Relaxed structures: Zr5Ga2C3

In Zr5Ga2C3, one Zr atom in 15 (site 1 of 3) was replaced by Ti, Hf or Ta. All runs used one cell of 30 atoms, in which the atoms and the lattice relaxed.

Zr5Ga2C3 (C2/m), relaxed in r2SCAN (our DFT code):
{"group": "C2/m", "cell": {"a": 5.786, "b": 3.34, "c": 16.921, "beta": 96.54}, "sites": [["C", "2d", 0, 0.5, 0.5], ["C", "4i", 0.1387, 0.5, 0.9158], ["Ga", "4i", 0.0968, 0, 0.2903], ["Zr", "2a", 0, 0, 0], ["Zr", "4i", 0.1917, 0, 0.5753], ["Zr", "4i", 0.2181, 0.5, 0.1545]]}

Zr5Ga2C3 (started in C2/m), relaxed in PBEsol (our DFT code) (doubtful: it relaxed to a cell whose proportions differ from the given one's by over 8%):
{"group": "R-3m", "cell": {"a": 3.308, "c": 50.168}, "sites": [["C", "3a", 0, 0, 0], ["C", "6c", 0, 0, 0.1387], ["Ga", "6c", 0, 0, 0.4033], ["Zr", "3b", 0, 0, 0.5], ["Zr", "6c", 0, 0, 0.218], ["Zr", "6c", 0, 0, 0.3083]]}

Zr5Ga2C3 (C2/m), relaxed in SG4 (VASP):
{"group": "C2/m", "cell": {"a": 5.726, "b": 3.306, "c": 16.856, "beta": 96.5}, "sites": [["C", "2d", 0, 0.5, 0.5], ["C", "4i", 0.1389, 0.5, 0.9164], ["Ga", "4i", 0.0967, 0, 0.2901], ["Zr", "2a", 0, 0, 0], ["Zr", "4i", 0.1916, 0, 0.575], ["Zr", "4i", 0.2179, 0.5, 0.1538]]}

Zr5Ga2C3 (C2/m), relaxed in HSE06 (our DFT code):
{"group": "C2/m", "cell": {"a": 5.758, "b": 3.324, "c": 16.97, "beta": 96.48}, "sites": [["C", "2d", 0, 0.5, 0.5], ["C", "4i", 0.1389, 0.5, 0.9164], ["Ga", "4i", 0.0967, 0, 0.29], ["Zr", "2a", 0, 0, 0], ["Zr", "4i", 0.1913, 0, 0.5744], ["Zr", "4i", 0.2175, 0.5, 0.153]]}

Ti substituting for Zr (site 1 of 3) in Zr5Ga2C3 (C2/m), 1 in 15, relaxed in r2SCAN (our DFT code):
{"group": "C2/m", "cell": {"a": 5.758, "b": 9.972, "c": 16.87, "beta": 96.53}, "sites": [["C", "2d", 0, 0.5, 0.5], ["C", "4h", 0, 0.1667, 0.5], ["C", "4i", 0.1449, 0.5, 0.9185], ["C", "8j", 0.1369, 0.164, 0.9185], ["Ga", "4i", 0.0962, 0, 0.2888], ["Ga", "8j", 0.0964, 0.3334, 0.2891], ["Ti", "2a", 0, 0, 0], ["Zr", "4g", 0, "1/3", 0], ["Zr", "4i", 0.1918, 0, 0.5757], ["Zr", "4i", 0.2179, 0.5, 0.1523], ["Zr", "8j", 0.1918, 0.3333, 0.5757], ["Zr", "8j", 0.217, 0.1664, 0.1523]]}

Ti substituting for Zr (site 1 of 3) in Zr5Ga2C3 (C2/m), 1 in 15, relaxed in PBEsol (our DFT code) (doubtful: it relaxed to a cell whose proportions differ from the given one's by over 8%):
{"group": "C2/m", "cell": {"a": 5.703, "b": 9.878, "c": 16.78, "beta": 96.5}, "sites": [["C", "2d", 0, 0.5, 0.5], ["C", "4h", 0, 0.1667, 0.5], ["C", "4i", 0.1454, 0.5, 0.919], ["C", "8j", 0.1368, 0.1638, 0.919], ["Ga", "4i", 0.0957, 0, 0.2886], ["Ga", "8j", 0.0966, 0.3333, 0.2889], ["Ti", "2a", 0, 0, 0], ["Zr", "4g", 0, 0.3333, 0], ["Zr", "4i", 0.1918, 0, 0.5755], ["Zr", "4i", 0.2174, 0.5, 0.1518], ["Zr", "8j", 0.1918, 0.3334, 0.5755], ["Zr", "8j", 0.2171, 0.1666, 0.1518]]}

Ti substituting for Zr (site 1 of 3) in Zr5Ga2C3 (C2/m), 1 in 15, relaxed in SG4 (VASP):
{"group": "C2/m", "cell": {"a": 5.698, "b": 9.87, "c": 16.809, "beta": 96.48}, "sites": [["C", "2d", 0, 0.5, 0.5], ["C", "4h", 0, 0.1667, 0.5], ["C", "4i", 0.1455, 0.5, 0.9192], ["C", "8j", 0.1369, 0.1638, 0.9192], ["Ga", "4i", 0.0961, 0, 0.2885], ["Ga", "8j", 0.0963, 0.3334, 0.2888], ["Ti", "2a", 0, 0, 0], ["Zr", "4g", 0, 0.3333, 0], ["Zr", "4i", 0.1917, 0, 0.5754], ["Zr", "4i", 0.2173, 0.5, 0.1516], ["Zr", "8j", 0.1918, 0.3333, 0.5754], ["Zr", "8j", 0.217, 0.1666, 0.1516]]}

Ti substituting for Zr (site 1 of 3) in Zr5Ga2C3 (C2/m), 1 in 15, relaxed in HSE06 (our DFT code):
{"group": "C2/m", "cell": {"a": 5.729, "b": 9.923, "c": 16.913, "beta": 96.47}, "sites": [["C", "2d", 0, 0.5, 0.5], ["C", "4h", 0, 0.1667, 0.5], ["C", "4i", 0.1457, 0.5, 0.9192], ["C", "8j", 0.1369, 0.1637, 0.9192], ["Ga", "4i", 0.0962, 0, 0.2885], ["Ga", "8j", 0.0963, 0.3332, 0.2888], ["Ti", "2a", 0, 0, 0], ["Zr", "4g", 0, 0.3333, 0], ["Zr", "4i", 0.1915, 0, 0.5749], ["Zr", "4i", 0.2171, 0.5, 0.1509], ["Zr", "8j", 0.1915, 0.3333, 0.5749], ["Zr", "8j", 0.2166, 0.1665, 0.1509]]}

Hf substituting for Zr (site 1 of 3) in Zr5Ga2C3 (C2/m), 1 in 15, relaxed in r2SCAN (our DFT code):
{"group": "C2/m", "cell": {"a": 5.78, "b": 10.01, "c": 16.914, "beta": 96.53}, "sites": [["C", "2d", 0, 0.5, 0.5], ["C", "4h", 0, 0.1667, 0.5], ["C", "4i", 0.1412, 0.5, 0.9166], ["C", "8j", 0.1378, 0.1656, 0.9166], ["Ga", "4i", 0.0964, 0, 0.2899], ["Ga", "8j", 0.0968, 0.3333, 0.29], ["Hf", "2a", 0, 0, 0], ["Zr", "4g", 0, 0.3333, 0], ["Zr", "4i", 0.1917, 0, 0.5753], ["Zr", "4i", 0.2175, 0.5, 0.1539], ["Zr", "8j", 0.1917, 0.3333, 0.5753], ["Zr", "8j", 0.2181, 0.1668, 0.1539]]}

Hf substituting for Zr (site 1 of 3) in Zr5Ga2C3 (C2/m), 1 in 15, relaxed in PBEsol (our DFT code) (doubtful: it relaxed to a cell whose proportions differ from the given one's by over 8%):
{"group": "C2/m", "cell": {"a": 5.724, "b": 9.915, "c": 16.821, "beta": 96.51}, "sites": [["C", "2d", 0, 0.5, 0.5], ["C", "4h", 0, 0.1667, 0.5], ["C", "4i", 0.141, 0.5, 0.9169], ["C", "8j", 0.138, 0.1657, 0.9169], ["Ga", "4i", 0.0973, 0, 0.2898], ["Ga", "8j", 0.0962, 0.3337, 0.2899], ["Hf", "2a", 0, 0, 0], ["Zr", "4g", 0, 0.3333, 0], ["Zr", "4i", 0.1916, 0, 0.5752], ["Zr", "4i", 0.2175, 0.5, 0.1536], ["Zr", "8j", 0.1917, 0.3333, 0.5752], ["Zr", "8j", 0.218, 0.1669, 0.1536]]}

Hf substituting for Zr (site 1 of 3) in Zr5Ga2C3 (C2/m), 1 in 15, relaxed in SG4 (VASP):
{"group": "C2/m", "cell": {"a": 5.72, "b": 9.907, "c": 16.85, "beta": 96.49}, "sites": [["C", "2d", 0, 0.5, 0.5], ["C", "4h", 0, 0.1667, 0.5], ["C", "4i", 0.1412, 0.5, 0.9172], ["C", "8j", 0.1381, 0.1656, 0.9172], ["Ga", "4i", 0.0965, 0, 0.2897], ["Ga", "8j", 0.0966, 0.3334, 0.2898], ["Hf", "2a", 0, 0, 0], ["Zr", "4g", 0, 0.3333, 0], ["Zr", "4i", 0.1916, 0, 0.5751], ["Zr", "4i", 0.2173, 0.5, 0.1533], ["Zr", "8j", 0.1916, 0.3333, 0.5751], ["Zr", "8j", 0.2179, 0.1669, 0.1533]]}

Hf substituting for Zr (site 1 of 3) in Zr5Ga2C3 (C2/m), 1 in 15, relaxed in HSE06 (our DFT code):
{"group": "C2/m", "cell": {"a": 5.753, "b": 9.965, "c": 16.961, "beta": 96.47}, "sites": [["C", "2d", 0, 0.5, 0.5], ["C", "4h", 0, 0.1667, 0.5], ["C", "4i", 0.1407, 0.5, 0.917], ["C", "8j", 0.1383, 0.1659, 0.917], ["Ga", "4i", 0.0963, 0, 0.2897], ["Ga", "8j", 0.0968, 0.3333, 0.2898], ["Hf", "2a", 0, 0, 0], ["Zr", "4g", 0, 0.3333, 0], ["Zr", "4i", 0.1913, 0, 0.5745], ["Zr", "4i", 0.217, 0.5, 0.1527], ["Zr", "8j", 0.1914, 0.3333, 0.5745], ["Zr", "8j", 0.2175, 0.1668, 0.1527]]}

Ta substituting for Zr (site 1 of 3) in Zr5Ga2C3 (C2/m), 1 in 15, relaxed in r2SCAN (our DFT code):
{"group": "C2/m", "cell": {"a": 5.763, "b": 9.979, "c": 16.835, "beta": 96.53}, "sites": [["C", "2d", 0, 0.5, 0.5], ["C", "4h", 0, 0.1667, 0.5], ["C", "4i", 0.1464, 0.5, 0.9188], ["C", "8j", 0.1363, 0.1633, 0.9188], ["Ga", "4i", 0.0961, 0, 0.2884], ["Ga", "8j", 0.0962, 0.3335, 0.2892], ["Ta", "2a", 0, 0, 0], ["Zr", "4g", 0, 0.3333, 0], ["Zr", "4i", 0.1917, 0, 0.5758], ["Zr", "4i", 0.216, 0.5, 0.1528], ["Zr", "8j", 0.1918, 0.3334, 0.5758], ["Zr", "8j", 0.2181, 0.1674, 0.1529]]}

Ta substituting for Zr (site 1 of 3) in Zr5Ga2C3 (C2/m), 1 in 15, relaxed in PBEsol (our DFT code) (doubtful: it relaxed to a cell whose proportions differ from the given one's by over 8%):
{"group": "C2/m", "cell": {"a": 5.709, "b": 9.887, "c": 16.748, "beta": 96.52}, "sites": [["C", "2d", 0, 0.5, 0.5], ["C", "4h", 0, 0.1667, 0.5], ["C", "4i", 0.1462, 0.5, 0.9191], ["C", "8j", 0.1365, 0.1634, 0.9191], ["Ga", "4i", 0.097, 0, 0.2883], ["Ga", "8j", 0.0957, 0.3328, 0.2891], ["Ta", "2a", 0, 0, 0], ["Zr", "4g", 0, 0.3333, 0], ["Zr", "4i", 0.1917, 0, 0.5756], ["Zr", "4i", 0.2157, 0.5, 0.1524], ["Zr", "8j", 0.1918, 0.3334, 0.5756], ["Zr", "8j", 0.2181, 0.1675, 0.1524]]}

Ta substituting for Zr (site 1 of 3) in Zr5Ga2C3 (C2/m), 1 in 15, relaxed in SG4 (VASP):
{"group": "C2/m", "cell": {"a": 5.705, "b": 9.879, "c": 16.778, "beta": 96.5}, "sites": [["C", "2d", 0, 0.5, 0.5], ["C", "4h", 0, 0.1667, 0.5], ["C", "4i", 0.1462, 0.5, 0.9193], ["C", "8j", 0.1366, 0.1635, 0.9193], ["Ga", "4i", 0.0958, 0, 0.2882], ["Ga", "8j", 0.0962, 0.3333, 0.289], ["Ta", "2a", 0, 0, 0], ["Zr", "4g", 0, 0.3333, 0], ["Zr", "4i", 0.1917, 0, 0.5754], ["Zr", "4i", 0.2157, 0.5, 0.1521], ["Zr", "8j", 0.1918, 0.3334, 0.5755], ["Zr", "8j", 0.2181, 0.1675, 0.1521]]}

Ta substituting for Zr (site 1 of 3) in Zr5Ga2C3 (C2/m), 1 in 15, relaxed in HSE06 (our DFT code):
{"group": "C2/m", "cell": {"a": 5.736, "b": 9.933, "c": 16.891, "beta": 96.48}, "sites": [["C", "2d", 0, 0.5, 0.5], ["C", "4h", 0, 0.1667, 0.5], ["C", "4i", 0.146, 0.5, 0.9193], ["C", "8j", 0.1367, 0.1636, 0.9193], ["Ga", "4i", 0.0968, 0, 0.2882], ["Ga", "8j", 0.0958, 0.334, 0.2889], ["Ta", "2a", 0, 0, 0], ["Zr", "4g", 0, 0.3334, 0], ["Zr", "4i", 0.1914, 0, 0.5749], ["Zr", "4i", 0.2156, 0.5, 0.1513], ["Zr", "8j", 0.1916, 0.3334, 0.5749], ["Zr", "8j", 0.2176, 0.1674, 0.1513]]}
